Relaxed structures from a DFT study of Cu substituting for Ir at the Σ5 (310)[001] symmetric tilt grain boundary in CsCl-type IrAl

They can include metastable forms and reference structures, such as a clean host or a free molecule. Learned potentials proposed many of the starting structures, and made any amorphous part.

A periodic cell (Al78CuIr77), relaxed in r2SCAN with the first 24 atoms held:
156
Lattice="8.9808 0 0 0 9.4666 0 0 0 25.6128" pbc="T T T"
Al 1.497 4.186 0
Al 4.49 4.186 0
Al 7.484 4.186 0
Ir 0 9.082 0
Ir 2.994 9.082 0
Ir 5.987 9.082 0
Al 1.497 1.358 1.299
Al 4.49 1.358 1.299
Al 7.484 1.358 1.299
Ir 0 6.044 1.29
Ir 2.994 6.044 1.29
Ir 5.987 6.044 1.29
Al 1.497 7.976 1.957
Al 4.49 7.976 1.957
Al 7.484 7.976 1.957
Al 1.497 7.976 23.656
Al 4.49 7.976 23.656
Al 7.484 7.976 23.656
Al 1.497 1.358 24.313
Al 4.49 1.358 24.313
Al 7.484 1.358 24.313
Ir 0 6.044 24.323
Ir 2.994 6.044 24.323
Ir 5.987 6.044 24.323
Ir 0.001 3.262 2.097
Ir 2.994 3.262 2.094
Ir 5.988 3.262 2.094
Ir 0 0.394 3.086
Ir 2.993 0.395 3.087
Ir 5.988 0.395 3.086
Al 1.497 5.179 3.088
Al 4.491 5.179 3.088
Al 7.484 5.179 3.088
Al 1.497 2.361 4.001
Al 4.491 2.36 4
Al 7.485 2.361 4
Ir 0 7.091 4.055
Ir 2.993 7.091 4.053
Ir 5.988 7.091 4.053
Ir 0 4.243 5.004
Ir 2.994 4.243 4.999
Ir 5.987 4.243 4.999
Al 1.497 8.958 4.99
Al 4.491 8.959 4.989
Al 7.484 8.958 4.99
Ir 0 1.414 5.918
Ir 2.992 1.411 5.911
Ir 5.99 1.411 5.911
Al 1.499 6.16 5.922
Al 4.491 6.16 5.919
Al 7.483 6.16 5.922
Al 1.496 3.307 6.901
Al 4.491 3.305 6.898
Al 7.486 3.308 6.901
Ir 0.001 8.06 6.914
Ir 2.995 8.057 6.909
Ir 5.987 8.058 6.909
Al 1.495 0.514 7.83
Al 4.491 0.51 7.828
Al 7.487 0.514 7.83
Ir 0.001 5.223 7.819
Ir 2.997 5.222 7.818
Ir 5.985 5.222 7.818
Ir 0.001 2.398 8.826
Ir 2.99 2.373 8.766
Ir 5.993 2.374 8.765
Al 1.498 7.109 8.815
Al 4.491 7.098 8.82
Al 7.484 7.109 8.815
Al 1.5 4.303 9.722
Al 4.491 4.276 9.742
Al 7.483 4.304 9.721
Ir 0.001 9.091 9.733
Ir 2.995 9.065 9.728
Ir 5.987 9.065 9.728
Ir 2.989 6.196 10.73
Ir 5.991 6.195 10.73
Ir 8.98 6.176 10.708
Al 1.495 1.471 10.867
Al 4.492 1.494 10.857
Al 7.488 1.471 10.866
Cu 0.001 3.442 11.507
Ir 2.952 3.404 11.505
Ir 6.031 3.404 11.504
Al 1.494 8.095 11.507
Al 4.492 8.106 11.511
Al 7.489 8.095 11.507
Ir 0.003 0.332 12.808
Ir 2.995 0.388 12.802
Ir 5.992 0.387 12.802
Al 1.472 5.277 12.813
Al 4.493 5.271 12.818
Al 7.513 5.277 12.814
Ir 0.002 3.42 14.048
Ir 2.985 3.429 14.083
Ir 6 3.43 14.083
Al 1.513 8.106 14.109
Al 4.492 8.115 14.11
Al 7.472 8.107 14.109
Al 1.488 1.49 14.741
Al 7.496 1.49 14.741
Al 4.493 1.504 14.752
Ir 0.002 6.22 14.891
Ir 2.998 6.21 14.901
Ir 5.986 6.21 14.901
Al 1.483 4.291 15.871
Al 4.492 4.287 15.883
Al 7.501 4.291 15.871
Ir 0.002 9.074 15.881
Ir 2.996 9.081 15.888
Ir 5.988 9.081 15.888
Ir 0.002 2.372 16.841
Ir 2.991 2.382 16.847
Ir 5.992 2.382 16.847
Al 1.497 7.109 16.801
Al 4.492 7.109 16.802
Al 7.487 7.109 16.801
Al 1.498 0.511 17.786
Al 4.492 0.517 17.787
Al 7.485 0.511 17.786
Ir 0.002 5.222 17.792
Ir 2.993 5.224 17.793
Ir 5.991 5.225 17.793
Al 1.498 3.311 18.715
Al 4.492 3.311 18.715
Al 7.485 3.311 18.714
Ir 0.001 8.059 18.708
Ir 2.995 8.06 18.706
Ir 5.989 8.06 18.706
Ir 0.001 1.413 19.703
Ir 2.994 1.412 19.705
Ir 5.989 1.412 19.705
Al 1.498 6.159 19.691
Al 4.491 6.159 19.689
Al 7.484 6.159 19.691
Ir 0 4.244 20.614
Ir 2.994 4.244 20.614
Ir 5.987 4.244 20.614
Al 1.498 8.959 20.624
Al 4.491 8.959 20.624
Al 7.484 8.959 20.625
Al 1.498 2.362 21.613
Al 4.491 2.362 21.613
Al 7.485 2.362 21.613
Ir 0.001 7.091 21.561
Ir 2.994 7.091 21.559
Ir 5.987 7.091 21.56
Ir 0.001 0.395 22.526
Ir 2.994 0.394 22.528
Ir 5.988 0.394 22.528
Al 1.498 5.18 22.525
Al 4.491 5.18 22.524
Al 7.484 5.18 22.525
Ir 0.001 3.261 23.519
Ir 2.994 3.261 23.519
Ir 5.988 3.261 23.52

A periodic cell (Al78CuIr77), relaxed in r2SCAN with the first 24 atoms held:
156
Lattice="8.9808 0 0 0 9.4666 0 0 0 25.6128" pbc="T T T"
Al 1.497 4.186 0
Al 4.49 4.186 0
Al 7.484 4.186 0
Ir 0 9.082 0
Ir 2.994 9.082 0
Ir 5.987 9.082 0
Al 1.497 1.358 1.299
Al 4.49 1.358 1.299
Al 7.484 1.358 1.299
Ir 0 6.044 1.29
Ir 2.994 6.044 1.29
Ir 5.987 6.044 1.29
Al 1.497 7.976 1.957
Al 4.49 7.976 1.957
Al 7.484 7.976 1.957
Al 1.497 7.976 23.656
Al 4.49 7.976 23.656
Al 7.484 7.976 23.656
Al 1.497 1.358 24.313
Al 4.49 1.358 24.313
Al 7.484 1.358 24.313
Ir 0 6.044 24.323
Ir 2.994 6.044 24.323
Ir 5.987 6.044 24.323
Ir 0.002 3.264 2.091
Ir 2.995 3.265 2.095
Ir 5.99 3.265 2.095
Ir 0 0.4 3.084
Ir 2.994 0.399 3.083
Ir 5.987 0.399 3.083
Al 1.498 5.185 3.087
Al 4.491 5.185 3.088
Al 7.484 5.185 3.087
Al 1.498 2.368 3.997
Al 4.491 2.368 3.999
Al 7.484 2.367 3.997
Ir 0 7.1 4.054
Ir 2.994 7.098 4.051
Ir 5.988 7.098 4.051
Ir 0.001 4.253 4.995
Ir 2.994 4.256 5.001
Ir 5.988 4.256 5.002
Al 1.498 8.968 4.987
Al 4.491 8.967 4.986
Al 7.484 8.968 4.987
Ir 0.001 1.424 5.905
Ir 2.994 1.422 5.904
Ir 5.988 1.422 5.904
Al 1.496 6.171 5.92
Al 4.491 6.172 5.922
Al 7.486 6.171 5.92
Al 1.497 3.325 6.891
Al 4.491 3.322 6.895
Al 7.485 3.325 6.891
Ir 0.001 8.077 6.908
Ir 2.994 8.07 6.904
Ir 5.989 8.07 6.904
Al 1.495 0.528 7.823
Al 4.491 0.522 7.817
Al 7.487 0.528 7.823
Ir 2.994 5.24 7.824
Ir 5.989 5.241 7.824
Ir 0.001 5.259 7.831
Ir 0.001 2.405 8.751
Ir 2.995 2.387 8.758
Ir 5.988 2.387 8.758
Al 1.486 7.126 8.817
Al 4.491 7.116 8.819
Al 7.496 7.126 8.817
Al 1.495 4.3 9.714
Al 4.491 4.302 9.724
Al 7.487 4.3 9.714
Ir 0.001 9.091 9.732
Ir 2.998 9.084 9.718
Ir 5.985 9.084 9.718
Cu 0 6.144 10.712
Ir 2.949 6.218 10.716
Ir 6.031 6.218 10.717
Al 1.494 1.498 10.862
Al 4.492 1.494 10.858
Al 7.489 1.498 10.861
Ir 0.001 3.449 11.492
Ir 2.991 3.432 11.51
Ir 5.991 3.431 11.509
Al 1.519 8.123 11.489
Al 4.492 8.105 11.506
Al 7.465 8.122 11.489
Ir 0.003 0.299 12.805
Ir 3.001 0.397 12.816
Ir 5.986 0.397 12.816
Al 1.551 5.23 12.844
Al 7.434 5.229 12.844
Al 4.493 5.265 12.811
Ir 0.002 3.398 14.09
Ir 3.003 3.397 14.107
Ir 5.981 3.397 14.107
Al 1.518 8.071 14.088
Al 4.492 8.091 14.099
Al 7.466 8.072 14.088
Al 1.491 1.466 14.753
Al 4.492 1.464 14.776
Al 7.493 1.466 14.753
Ir 0.001 6.179 14.863
Ir 3.006 6.184 14.917
Ir 5.977 6.184 14.916
Al 1.498 4.268 15.887
Al 4.492 4.265 15.906
Al 7.485 4.268 15.887
Ir 0.002 9.047 15.871
Ir 2.994 9.053 15.888
Ir 5.99 9.053 15.888
Al 1.495 7.089 16.796
Al 4.492 7.094 16.813
Al 7.488 7.089 16.796
Ir 0.001 2.358 16.851
Ir 2.993 2.356 16.859
Ir 5.99 2.356 16.859
Al 1.495 0.492 17.785
Al 4.492 0.493 17.791
Al 7.488 0.492 17.785
Ir 0.001 5.212 17.785
Ir 2.993 5.208 17.804
Ir 5.991 5.208 17.804
Al 1.497 3.295 18.721
Al 4.491 3.294 18.724
Al 7.485 3.294 18.721
Ir 0.001 8.044 18.705
Ir 2.993 8.045 18.709
Ir 5.99 8.045 18.709
Ir 0.001 1.398 19.705
Ir 2.993 1.397 19.708
Ir 5.989 1.397 19.709
Al 1.497 6.147 19.694
Al 4.491 6.147 19.696
Al 7.485 6.147 19.694
Ir 0 4.236 20.612
Ir 2.993 4.234 20.619
Ir 5.988 4.234 20.619
Al 1.497 8.949 20.626
Al 4.491 8.948 20.626
Al 7.485 8.949 20.627
Al 1.497 2.354 21.614
Al 4.491 2.353 21.615
Al 7.484 2.354 21.614
Ir 0 7.083 21.56
Ir 2.994 7.083 21.561
Ir 5.988 7.083 21.561
Ir 0 0.389 22.529
Ir 2.994 0.388 22.529
Ir 5.987 0.388 22.53
Al 1.497 5.175 22.527
Al 4.49 5.175 22.528
Al 7.484 5.174 22.527
Ir 0 3.259 23.517
Ir 2.993 3.258 23.52
Ir 5.988 3.258 23.52

A periodic cell (Al78CuIr77), relaxed in r2SCAN with the first 24 atoms held:
156
Lattice="8.9808 0 0 0 9.4666 0 0 0 25.6128" pbc="T T T"
Al 1.497 4.186 0
Al 4.49 4.186 0
Al 7.484 4.186 0
Ir 0 9.082 0
Ir 2.994 9.082 0
Ir 5.987 9.082 0
Al 1.497 1.358 1.299
Al 4.49 1.358 1.299
Al 7.484 1.358 1.299
Ir 0 6.044 1.29
Ir 2.994 6.044 1.29
Ir 5.987 6.044 1.29
Al 1.497 7.976 1.957
Al 4.49 7.976 1.957
Al 7.484 7.976 1.957
Al 1.497 7.976 23.656
Al 4.49 7.976 23.656
Al 7.484 7.976 23.656
Al 1.497 1.358 24.313
Al 4.49 1.358 24.313
Al 7.484 1.358 24.313
Ir 0 6.044 24.323
Ir 2.994 6.044 24.323
Ir 5.987 6.044 24.323
Ir 0.001 3.264 2.093
Ir 2.994 3.263 2.091
Ir 5.989 3.263 2.091
Ir 0 0.4 3.083
Ir 2.994 0.396 3.081
Ir 5.987 0.396 3.081
Al 1.497 5.181 3.088
Al 4.491 5.18 3.088
Al 7.484 5.181 3.088
Al 1.497 2.364 3.999
Al 4.491 2.364 3.997
Al 7.485 2.364 3.999
Ir 0 7.093 4.036
Ir 2.996 7.092 4.048
Ir 5.986 7.092 4.048
Ir 0 4.248 4.998
Ir 2.994 4.246 4.996
Ir 5.987 4.246 4.997
Al 1.496 8.957 4.984
Al 4.491 8.958 4.989
Al 7.486 8.957 4.984
Ir 0 1.417 5.902
Ir 2.996 1.413 5.902
Ir 5.986 1.413 5.902
Al 1.495 6.165 5.915
Al 4.491 6.161 5.922
Al 7.486 6.165 5.915
Al 1.495 3.314 6.898
Al 4.491 3.311 6.899
Al 7.487 3.314 6.898
Ir 0.001 8.063 6.893
Ir 2.996 8.056 6.901
Ir 5.987 8.056 6.901
Al 1.504 0.509 7.81
Al 4.491 0.506 7.833
Al 7.479 0.509 7.81
Ir 0.001 5.239 7.813
Ir 2.993 5.227 7.819
Ir 5.989 5.227 7.819
Ir 0.001 2.36 8.758
Ir 2.993 2.377 8.762
Ir 5.99 2.377 8.762
Al 1.483 7.118 8.815
Al 4.491 7.115 8.823
Al 7.499 7.118 8.815
Cu 0.001 9.097 9.559
Al 1.492 4.289 9.727
Al 4.491 4.307 9.734
Al 7.49 4.289 9.727
Ir 2.966 9.072 9.727
Ir 6.017 9.072 9.727
Ir 0.001 6.194 10.738
Ir 2.983 6.224 10.73
Ir 6 6.224 10.73
Al 1.489 1.465 10.846
Al 4.492 1.485 10.849
Al 7.495 1.466 10.846
Ir 0.001 3.378 11.509
Ir 2.991 3.422 11.519
Ir 5.991 3.421 11.519
Al 4.492 8.141 11.499
Al 1.41 8.173 11.464
Al 7.574 8.173 11.464
Ir 2.994 0.415 12.832
Ir 5.992 0.415 12.833
Al 1.483 5.266 12.805
Al 4.493 5.278 12.797
Al 7.501 5.266 12.805
Ir 0.003 0.442 12.889
Ir 0.001 3.416 14.101
Ir 2.994 3.427 14.096
Ir 5.989 3.427 14.097
Al 1.492 8.121 14.091
Al 4.491 8.117 14.1
Al 7.491 8.121 14.091
Al 1.504 1.495 14.79
Al 4.492 1.493 14.766
Al 7.479 1.495 14.79
Ir 0 6.213 14.891
Ir 2.993 6.21 14.892
Ir 5.988 6.21 14.892
Al 1.495 4.295 15.889
Al 4.491 4.294 15.89
Al 7.487 4.295 15.889
Ir 0.001 9.066 15.909
Ir 2.995 9.07 15.891
Ir 5.988 9.07 15.891
Al 1.495 7.107 16.799
Al 4.491 7.104 16.797
Al 7.487 7.107 16.799
Ir 0.001 2.383 16.865
Ir 2.995 2.38 16.859
Ir 5.988 2.379 16.86
Al 1.497 0.51 17.794
Al 4.491 0.511 17.79
Al 7.486 0.51 17.794
Ir 0.001 5.225 17.802
Ir 2.994 5.225 17.801
Ir 5.989 5.225 17.801
Al 1.498 3.311 18.726
Al 4.491 3.311 18.726
Al 7.484 3.311 18.726
Ir 0 8.056 18.716
Ir 2.994 8.058 18.708
Ir 5.987 8.058 18.708
Ir 0 1.411 19.712
Ir 2.994 1.41 19.711
Ir 5.987 1.41 19.712
Al 1.497 6.16 19.696
Al 4.491 6.16 19.695
Al 7.485 6.16 19.696
Ir 0 4.244 20.621
Ir 2.994 4.245 20.62
Ir 5.987 4.245 20.62
Al 1.497 8.957 20.627
Al 4.491 8.957 20.626
Al 7.484 8.957 20.628
Al 1.497 2.361 21.617
Al 4.491 2.362 21.617
Al 7.484 2.361 21.617
Ir 0 7.091 21.564
Ir 2.994 7.091 21.562
Ir 5.987 7.091 21.562
Ir 0 0.394 22.53
Ir 2.994 0.393 22.531
Ir 5.987 0.393 22.531
Al 1.497 5.18 22.528
Al 4.491 5.179 22.527
Al 7.485 5.18 22.528
Ir 0.001 3.261 23.522
Ir 2.994 3.261 23.521
Ir 5.988 3.261 23.521

A periodic cell (Al78CuIr77), relaxed in r2SCAN with the first 24 atoms held:
156
Lattice="8.9808 0 0 0 9.4666 0 0 0 25.6128" pbc="T T T"
Al 1.497 4.186 0
Al 4.49 4.186 0
Al 7.484 4.186 0
Ir 0 9.082 0
Ir 2.994 9.082 0
Ir 5.987 9.082 0
Al 1.497 1.358 1.299
Al 4.49 1.358 1.299
Al 7.484 1.358 1.299
Ir 0 6.044 1.29
Ir 2.994 6.044 1.29
Ir 5.987 6.044 1.29
Al 1.497 7.976 1.957
Al 4.49 7.976 1.957
Al 7.484 7.976 1.957
Al 1.497 7.976 23.656
Al 4.49 7.976 23.656
Al 7.484 7.976 23.656
Al 1.497 1.358 24.313
Al 4.49 1.358 24.313
Al 7.484 1.358 24.313
Ir 0 6.044 24.323
Ir 2.994 6.044 24.323
Ir 5.987 6.044 24.323
Ir 0.001 3.263 2.088
Ir 2.994 3.263 2.088
Ir 5.989 3.263 2.088
Ir 0 0.396 3.076
Ir 2.994 0.394 3.076
Ir 5.987 0.394 3.076
Al 1.497 5.18 3.081
Al 4.491 5.18 3.082
Al 7.485 5.18 3.081
Al 1.497 2.363 3.99
Al 4.491 2.363 3.989
Al 7.485 2.363 3.989
Ir 0.001 7.09 4.035
Ir 2.995 7.091 4.043
Ir 5.987 7.091 4.043
Ir 0.001 4.247 4.988
Ir 2.994 4.247 4.986
Ir 5.988 4.247 4.986
Al 1.496 8.956 4.975
Al 4.491 8.957 4.978
Al 7.486 8.956 4.975
Ir 0.001 1.415 5.889
Ir 2.994 1.413 5.889
Ir 5.988 1.413 5.889
Al 1.497 6.161 5.91
Al 4.491 6.16 5.913
Al 7.485 6.161 5.909
Al 1.499 3.314 6.88
Al 4.492 3.315 6.88
Al 7.483 3.314 6.88
Ir 0.001 8.048 6.869
Ir 2.996 8.056 6.888
Ir 5.988 8.056 6.887
Al 1.496 0.508 7.798
Al 4.492 0.515 7.802
Al 7.488 0.508 7.798
Ir 0.001 5.227 7.814
Ir 2.993 5.226 7.807
Ir 5.991 5.226 7.807
Ir 0.001 2.387 8.731
Ir 2.995 2.383 8.741
Ir 5.988 2.383 8.741
Al 1.49 7.111 8.806
Al 4.492 7.104 8.802
Al 7.493 7.11 8.806
Al 1.491 4.31 9.73
Al 4.492 4.291 9.725
Al 7.492 4.309 9.73
Ir 0.002 9.076 9.68
Ir 3.002 9.073 9.691
Ir 5.982 9.073 9.691
Ir 3 6.21 10.71
Ir 5.982 6.21 10.71
Al 1.503 1.49 10.775
Al 4.492 1.489 10.84
Al 7.482 1.489 10.776
Ir 0.001 6.263 10.765
Ir 0.001 3.398 11.495
Ir 2.989 3.412 11.512
Ir 5.994 3.412 11.512
Al 4.493 8.135 11.504
Al 1.515 8.154 11.495
Al 7.469 8.155 11.494
Ir 2.934 0.398 12.805
Ir 6.055 0.4 12.806
Cu 0.005 0.854 12.808
Al 1.49 5.259 12.807
Al 4.493 5.273 12.807
Al 7.495 5.26 12.807
Ir 0.001 3.404 14.12
Ir 2.99 3.417 14.103
Ir 5.994 3.417 14.103
Al 4.492 8.138 14.111
Al 1.515 8.157 14.12
Al 7.469 8.157 14.12
Al 1.504 1.494 14.837
Al 4.493 1.492 14.771
Al 7.481 1.494 14.836
Ir 0.001 6.267 14.848
Ir 3.001 6.214 14.905
Ir 5.982 6.215 14.904
Al 1.491 4.314 15.886
Al 4.492 4.295 15.89
Al 7.492 4.314 15.886
Ir 0.002 9.081 15.933
Ir 3.002 9.078 15.923
Ir 5.983 9.078 15.923
Al 1.49 7.113 16.808
Al 4.492 7.107 16.812
Al 7.493 7.113 16.808
Ir 0.001 2.39 16.883
Ir 2.996 2.387 16.873
Ir 5.988 2.387 16.873
Al 1.496 0.511 17.816
Al 4.492 0.517 17.812
Al 7.488 0.511 17.816
Ir 0.001 5.23 17.8
Ir 2.993 5.229 17.807
Ir 5.991 5.229 17.807
Al 1.499 3.317 18.734
Al 4.491 3.318 18.734
Al 7.483 3.317 18.734
Ir 0.001 8.05 18.744
Ir 2.995 8.058 18.726
Ir 5.987 8.058 18.726
Ir 0.001 1.416 19.724
Ir 2.994 1.414 19.724
Ir 5.988 1.414 19.724
Al 1.497 6.162 19.704
Al 4.491 6.161 19.701
Al 7.485 6.161 19.704
Ir 0 4.247 20.626
Ir 2.994 4.247 20.627
Ir 5.987 4.247 20.627
Al 1.496 8.957 20.637
Al 4.491 8.958 20.634
Al 7.486 8.957 20.638
Al 1.497 2.365 21.624
Al 4.491 2.365 21.624
Al 7.485 2.365 21.624
Ir 0 7.091 21.578
Ir 2.995 7.092 21.57
Ir 5.987 7.092 21.57
Ir 0 0.396 22.537
Ir 2.994 0.393 22.537
Ir 5.987 0.393 22.537
Al 1.497 5.181 22.532
Al 4.491 5.18 22.531
Al 7.485 5.181 22.532
Ir 0.001 3.262 23.526
Ir 2.994 3.262 23.525
Ir 5.988 3.262 23.525

A slab (Al78CuIr77), relaxed in r2SCAN with the first 24 atoms held:
156
Lattice="8.9808 0 0 0 9.4666 0 0 0 38.58" pbc="T T F"
Al 1.499 7.913 16.852
Al 4.492 7.913 16.852
Al 7.486 7.913 16.852
Al 1.499 1.309 17.515
Al 4.492 1.309 17.515
Al 7.486 1.309 17.515
Ir 0.002 5.98 17.542
Ir 2.995 5.98 17.542
Ir 5.989 5.98 17.542
Al 1.499 4.112 18.808
Al 4.492 4.112 18.808
Al 7.486 4.112 18.808
Ir 0.002 9.014 18.815
Ir 2.995 9.014 18.815
Ir 5.989 9.014 18.815
Al 1.499 1.297 20.113
Al 4.492 1.297 20.113
Al 7.486 1.297 20.113
Ir 0.002 5.979 20.097
Ir 2.995 5.979 20.097
Ir 5.989 5.979 20.097
Al 1.499 7.908 20.777
Al 4.492 7.908 20.777
Al 7.486 7.908 20.777
Al 1.567 5.024 6.456
Al 7.421 5.026 6.455
Al 4.496 5.093 6.498
Ir 0.004 3.321 7.338
Ir 3.019 3.242 7.358
Ir 5.974 3.242 7.358
Al 1.502 1.318 8.042
Al 4.495 1.276 8.035
Al 7.488 1.318 8.043
Cu 0.005 6.329 8.073
Ir 2.939 6.161 8.17
Ir 6.05 6.163 8.172
Al 1.509 4.268 9.113
Al 4.495 4.282 9.115
Al 7.48 4.269 9.114
Ir 0.004 9.014 9.116
Ir 2.985 8.992 9.107
Ir 6.002 8.992 9.107
Al 1.476 7.114 9.981
Al 4.493 7.121 9.961
Al 7.513 7.115 9.982
Ir 2.997 2.341 10.099
Ir 5.991 2.341 10.1
Ir 0.004 2.356 10.082
Al 1.504 0.421 10.934
Al 4.493 0.412 10.922
Al 7.484 0.421 10.933
Ir 0.004 5.195 10.997
Ir 2.993 5.202 11.014
Ir 5.995 5.202 11.015
Al 1.5 3.268 11.931
Al 4.494 3.271 11.927
Al 7.487 3.268 11.931
Ir 0.003 7.989 11.958
Ir 2.997 7.993 11.961
Ir 5.99 7.993 11.961
Ir 5.988 1.35 12.906
Ir 0.003 1.351 12.898
Ir 2.998 1.35 12.905
Al 1.499 6.11 12.906
Al 4.493 6.113 12.901
Al 7.488 6.109 12.906
Ir 0.003 4.189 13.84
Ir 2.996 4.196 13.826
Ir 5.99 4.195 13.827
Al 1.501 8.909 13.828
Al 4.493 8.909 13.828
Al 7.485 8.909 13.828
Al 1.501 2.299 14.801
Al 4.493 2.302 14.8
Al 7.485 2.299 14.801
Ir 0.002 7.039 14.792
Ir 2.996 7.038 14.794
Ir 5.989 7.037 14.794
Ir 0.002 0.341 15.74
Ir 2.995 0.34 15.742
Ir 5.989 0.339 15.743
Al 1.5 5.126 15.734
Al 4.493 5.125 15.732
Al 7.485 5.126 15.734
Ir 0.003 3.207 16.722
Ir 2.995 3.209 16.714
Ir 5.991 3.208 16.714
Ir 0.002 3.203 20.903
Ir 2.996 3.203 20.904
Ir 5.988 3.203 20.904
Ir 0.002 0.331 21.89
Ir 2.995 0.331 21.89
Ir 5.989 0.331 21.89
Al 1.499 5.12 21.896
Al 4.492 5.121 21.896
Al 7.486 5.12 21.896
Al 1.499 2.296 22.81
Al 4.492 2.296 22.81
Al 7.486 2.296 22.81
Ir 0.002 7.029 22.853
Ir 2.996 7.03 22.853
Ir 5.989 7.03 22.853
Ir 0.002 4.183 23.788
Ir 2.996 4.183 23.789
Ir 5.989 4.183 23.789
Al 1.499 8.89 23.808
Al 4.492 8.89 23.808
Al 7.486 8.89 23.808
Ir 0.002 1.346 24.708
Ir 2.996 1.346 24.708
Ir 5.989 1.346 24.708
Al 1.499 6.098 24.734
Al 4.493 6.098 24.734
Al 7.486 6.098 24.734
Al 1.499 3.261 25.683
Al 4.493 3.261 25.683
Al 7.486 3.261 25.683
Ir 0.002 7.981 25.702
Ir 2.996 7.981 25.703
Ir 5.989 7.981 25.702
Ir 0.002 5.151 26.605
Ir 2.996 5.151 26.605
Ir 5.99 5.151 26.605
Al 1.499 0.422 26.651
Al 4.493 0.422 26.651
Al 7.487 0.422 26.651
Ir 0.003 2.34 27.537
Ir 2.996 2.34 27.537
Ir 5.99 2.34 27.537
Al 1.5 7.039 27.66
Al 4.493 7.039 27.66
Al 7.487 7.039 27.66
Ir 0.003 8.966 28.494
Ir 2.996 8.966 28.494
Ir 5.99 8.966 28.494
Al 1.499 4.286 28.592
Al 4.493 4.286 28.592
Al 7.487 4.286 28.592
Al 1.5 1.416 29.47
Al 4.493 1.416 29.47
Al 7.487 1.416 29.47
Ir 0.002 6.162 29.474
Ir 2.995 6.162 29.474
Ir 5.989 6.162 29.474
Ir 0.003 3.306 30.368
Ir 2.997 3.306 30.368
Ir 5.99 3.305 30.368
Al 1.5 7.922 30.558
Al 4.493 7.922 30.558
Al 7.487 7.922 30.558
Ir 0.004 0.408 31.243
Ir 2.998 0.407 31.243
Ir 5.991 0.407 31.243
Al 1.5 2.236 32.083
Al 4.494 2.236 32.082
Al 7.487 2.236 32.083
